Relaxed point defects in Sc2AgZn (P4/mmm)

Each is one defect in a periodic cell, named by the atoms that it adds and removes. Nearby atoms may have rearranged, and its site needn't be the most stable one. Unless it was free, the lattice is the bulk crystal's, which may come from another functional.

One Zn vacancy (Ag12Sc24Zn11), relaxed in r2SCAN:
47
Lattice="6.7582 -3.3791 -6.7149 6.7582 3.3791 6.7149 3.3791 -6.7582 6.7149" pbc="T T T"
Sc 6.79 -3.344 -4.952
Zn 8.451 -5.068 -3.361
Zn 5.06 -1.699 -3.352
Sc 6.796 -3.343 -1.755
Sc 10.113 -3.34 -1.757
Ag 5.084 -5.055 -0.052
Ag 8.458 -5.072 0.008
Ag 11.816 -5.066 -0.008
Ag 1.69 -1.682 0.014
Ag 5.061 -1.682 0.003
Ag 11.834 -1.677 0.002
Ag 8.447 -1.689 0.095
Sc 6.755 -6.751 1.73
Sc 3.39 -3.385 1.73
Sc 6.746 -3.392 1.733
Sc 10.143 -3.384 1.728
Sc 13.512 -3.375 1.728
Sc 6.748 0.004 1.726
Sc 10.147 0.005 1.727
Sc 10.162 -6.797 1.757
Sc 3.347 0.035 1.761
Zn 8.447 -1.69 3.287
Zn 5.07 -5.068 3.428
Zn 8.459 -5.078 3.355
Zn 11.824 -5.069 3.361
Zn 5.058 -1.68 3.36
Zn 11.836 -1.672 3.375
Zn 8.448 1.69 3.357
Sc 6.768 -6.762 4.989
Sc 10.169 -6.793 4.954
Sc 13.485 -6.793 4.952
Sc 3.373 -3.375 4.987
Sc 6.771 -3.366 4.982
Sc 10.127 -3.373 4.985
Sc 13.521 -3.383 4.987
Sc 6.761 -0.008 4.985
Sc 10.121 -0.012 4.99
Ag 5.069 -5.07 6.62
Ag 8.455 -5.076 6.712
Ag 11.827 -5.076 6.701
Ag 15.199 -5.081 6.713
Ag 8.432 -1.703 6.767
Sc 10.154 -3.367 8.44
Sc 6.721 -3.415 8.469
Zn 8.456 -5.06 10.067
Zn 8.439 -1.707 10.055
Sc 10.128 -3.384 11.703
